Relaxed point defects in ScAg3 (I4/mmm)

Each is one defect in a periodic cell, named by the atoms that it adds and removes. Nearby atoms may have rearranged, and its site needn't be the most stable one. Unless it was free, the lattice is the bulk crystal's, which may come from another functional.

One Sc vacancy (Ag36Sc11), relaxed in r2SCAN:
47
Lattice="-6.2908 -6.2908 -4.1121 6.2908 -6.2908 -4.1121 4.1939 -4.1939 8.2241" pbc="T T T"
Ag 0.001 -10.531 -6.211
Ag 0.009 -12.568 -4.104
Sc 2.116 -10.463 -4.126
Ag -0.002 -8.398 -4.124
Ag 4.206 -8.374 -4.117
Sc 2.071 -6.292 -4.11
Ag 2.113 -12.583 -2.054
Ag 0.002 -10.483 -2.057
Ag 4.207 -10.464 -2.07
Ag -2.112 -8.382 -2.064
Ag 2.107 -8.378 -2.057
Ag 6.298 -8.324 -2.105
Ag -4.242 -6.285 -2.099
Ag 4.251 -6.282 -2.106
Ag -2.096 -4.195 -2.057
Ag 2.097 -4.196 -2.056
Ag -0.004 -6.301 -2.042
Ag 2.105 -14.685 0.003
Sc 0.018 -12.588 0.015
Sc 4.192 -12.558 0.001
Ag 2.095 -10.476 0.003
Ag 6.3 -10.476 -0.005
Sc -0.016 -8.408 0.016
Sc 4.21 -8.368 -0.016
Ag -2.106 -6.299 0.005
Ag 2.099 -6.299 -0.003
Sc 0.001 -4.218 -0.001
Sc 4.176 -4.187 -0.015
Ag 2.089 -2.091 -0.003
Ag 4.198 -10.475 2.042
Ag 2.097 -12.579 2.056
Ag 6.29 -12.581 2.057
Ag -0.057 -10.494 2.106
Ag 8.436 -10.49 2.099
Ag -2.104 -8.451 2.105
Ag 2.087 -8.398 2.057
Ag 6.305 -8.393 2.064
Ag -0.014 -6.312 2.07
Ag 4.192 -6.292 2.057
Ag 2.081 -4.192 2.054
Sc 2.123 -10.483 4.11
Ag -0.012 -8.402 4.117
Ag 4.196 -8.378 4.124
Sc 2.078 -6.312 4.126
Ag 4.185 -4.208 4.104
Sc 2.097 -2.097 4.112
Ag 4.193 -6.244 6.211

One Ag vacancy (Ag35Sc12), relaxed in r2SCAN:
47
Lattice="-6.2908 -6.2908 -4.1121 6.2908 -6.2908 -4.1121 4.1939 -4.1939 8.2241" pbc="T T T"
Sc -0.003 -12.516 -8.109
Sc -2.035 -10.484 -4.222
Sc 2.04 -10.489 -4.213
Ag 0.002 -8.375 -4.162
Ag 4.199 -8.401 -4.098
Sc 2.098 -6.295 -4.111
Ag 2.104 -12.577 -2.058
Ag 0.006 -10.492 -2.105
Ag 4.168 -10.511 -2.053
Ag -2.071 -8.416 -2.083
Ag 2.073 -8.42 -2.073
Ag 6.293 -8.389 -2.054
Ag -4.163 -6.32 -2.055
Ag 0 -6.282 -2.053
Ag 4.161 -6.316 -2.057
Ag -2.096 -4.187 -2.052
Ag 2.096 -4.187 -2.056
Sc -0.008 -12.569 0.003
Ag -2.088 -10.478 -0.001
Ag 2.086 -10.486 0.002
Ag 6.292 -10.481 -0.013
Sc -4.183 -8.397 -0.005
Sc -0.006 -8.392 0.003
Sc 4.188 -8.385 -0.017
Ag -2.094 -6.297 -0.001
Ag 2.087 -6.29 0.001
Ag 6.298 -6.312 -0.036
Sc -0.004 -4.2 0.014
Ag 2.089 -2.101 0.001
Sc 4.191 -12.642 0.102
Ag 4.193 -10.489 2.048
Ag 4.203 -6.266 2.03
Ag 2.12 -4.192 2.037
Ag 6.324 -12.551 2.055
Ag 2.062 -12.549 2.056
Ag -0.035 -10.461 2.082
Ag 8.423 -10.469 2.077
Ag -2.102 -8.378 2.107
Ag 2.107 -8.385 2.053
Ag 6.283 -8.397 2.052
Ag -0.017 -6.301 2.071
Sc 2.098 -10.482 4.112
Ag 4.196 -8.378 4.11
Ag 8.366 -8.377 4.147
Sc 2.107 -6.28 4.112
Ag 0.018 -8.382 4.156
Ag 4.191 -6.271 6.194
